Relaxed surfaces of Bi2Si3O9 (P63/m)

Miller indices refer to the conventional cell with roughly a = 6.8 Å, c = 9.5 Å. A slab's termination, or an adsorbate's site, needn't be the most stable one. Unless it was free, the lattice is the bulk crystal's, which may come from another functional.

A (10-10) slab (8 Bi, 36 O and 12 Si atoms), relaxed in r2SCAN:
56
Lattice="6.8742 0 0 0 9.6158 0 0 0 25.353" pbc="T T F"
O 4.712 5.84 7.402
O 4.712 8.584 7.402
O 1.488 1.081 7.731
O 1.488 3.727 7.731
Bi 6.812 5.16 8.014
Bi 6.812 9.264 8.014
Si 4.242 7.212 8.07
O 3.764 2.404 8.289
Si 2.111 2.404 8.384
O 2.621 7.212 8.562
O 5.899 1.05 9.297
Si 4.992 2.404 9.334
O 5.899 3.758 9.297
O 5.079 7.212 9.545
O 1.846 2.404 10.049
Si 1.844 7.212 9.995
O 0.876 5.885 10.088
O 0.876 8.539 10.088
O 4.389 2.404 10.867
Si 4.619 7.212 11.077
O 2.97 7.212 11.186
Si 2.835 2.404 11.343
Bi 6.866 0.21 11.736
Bi 6.866 4.598 11.736
O 5.104 5.867 11.84
O 5.104 8.557 11.84
O 2.485 1.064 12.195
O 2.485 3.744 12.195
O 0.952 5.872 13.158
O 0.952 8.552 13.158
O 5.207 1.059 13.513
O 5.207 3.749 13.513
Bi 3.445 5.018 13.617
Bi 3.445 9.406 13.617
Si 0.602 7.212 14.01
O 0.468 2.404 14.167
Si 5.692 2.404 14.276
O 5.922 7.212 14.486
O 2.561 1.077 15.265
O 2.561 3.731 15.265
O 1.591 7.212 15.304
Si 1.593 2.404 15.358
O 5.233 2.404 15.808
Si 5.319 7.212 16.019
O 4.412 5.858 16.056
O 4.412 8.566 16.056
O 0.816 2.404 16.791
Si 1.326 7.212 16.969
O 6.547 7.212 17.064
Bi 3.5 0.352 17.339
Si 6.069 2.404 17.283
Bi 3.5 4.456 17.339
O 1.949 5.889 17.622
O 1.949 8.535 17.622
O 5.6 1.032 17.951
O 5.6 3.776 17.951

A (10-10) slab (12 Bi, 54 O and 18 Si atoms), relaxed in r2SCAN with the first 40 atoms held:
84
Lattice="6.8742 0 0 0 9.6158 0 0 0 31.3062" pbc="T T F"
Bi 0 0.174 11.684
Bi 0 4.634 11.684
O 5.138 5.87 11.694
O 5.138 8.554 11.694
O 2.56 1.062 12.17
O 2.56 3.746 12.17
O 0.877 5.87 13.183
O 0.877 8.554 13.183
O 5.174 1.062 13.659
O 5.174 3.746 13.659
Bi 3.437 4.982 13.669
Bi 3.437 9.442 13.669
Si 0.513 7.212 14
O 0.457 2.404 14.198
Si 5.699 2.404 14.383
O 5.843 7.212 14.53
O 2.578 1.062 15.178
O 2.578 3.746 15.178
Si 1.688 2.404 15.271
O 1.488 7.212 15.321
O 5.386 2.404 15.985
Si 5.186 7.212 16.035
O 4.297 5.87 16.129
O 4.297 8.554 16.129
O 1.031 2.404 16.776
Si 1.175 7.212 16.924
O 6.417 7.212 17.108
Si 6.361 2.404 17.306
Bi 3.437 0.174 17.638
Bi 3.437 4.634 17.638
O 1.7 5.87 17.648
O 1.7 8.554 17.648
O 5.997 1.062 18.123
O 5.997 3.746 18.123
O 4.314 5.87 19.136
O 4.314 8.554 19.136
O 1.737 1.062 19.612
O 1.737 3.746 19.612
Bi 0 4.982 19.622
Bi 0 9.442 19.622
O 4.709 5.836 7.295
O 4.709 8.587 7.295
O 1.494 1.081 7.713
O 1.494 3.727 7.713
Bi 6.807 5.156 7.957
Si 4.238 7.212 7.959
Bi 6.807 9.268 7.957
O 3.775 2.404 8.261
Si 2.122 2.404 8.365
O 2.616 7.212 8.476
O 5.912 1.047 9.25
Si 5.01 2.404 9.298
O 5.912 3.761 9.25
O 5.087 7.212 9.423
Si 1.861 7.212 9.922
O 1.88 2.404 10.033
O 0.891 5.885 10.043
O 0.891 8.539 10.043
O 4.438 2.404 10.84
Si 4.633 7.212 10.96
O 2.99 7.212 11.099
Si 2.882 2.404 11.322
Si 3.992 7.212 19.985
O 3.885 2.404 20.207
Si 2.241 2.404 20.346
O 2.436 7.212 20.466
O 5.983 1.077 21.263
O 5.983 3.731 21.263
O 4.994 7.212 21.273
Si 5.014 2.404 21.384
O 1.788 2.404 21.883
Si 1.864 7.212 22.008
O 0.962 5.855 22.056
O 0.962 8.569 22.056
O 4.258 2.404 22.83
Si 4.752 7.212 22.941
O 3.099 7.212 23.045
Bi 0.067 0.348 23.349
Si 2.636 2.404 23.347
Bi 0.067 4.46 23.349
O 5.38 5.889 23.593
O 5.38 8.535 23.593
O 2.166 1.029 24.011
O 2.166 3.779 24.011
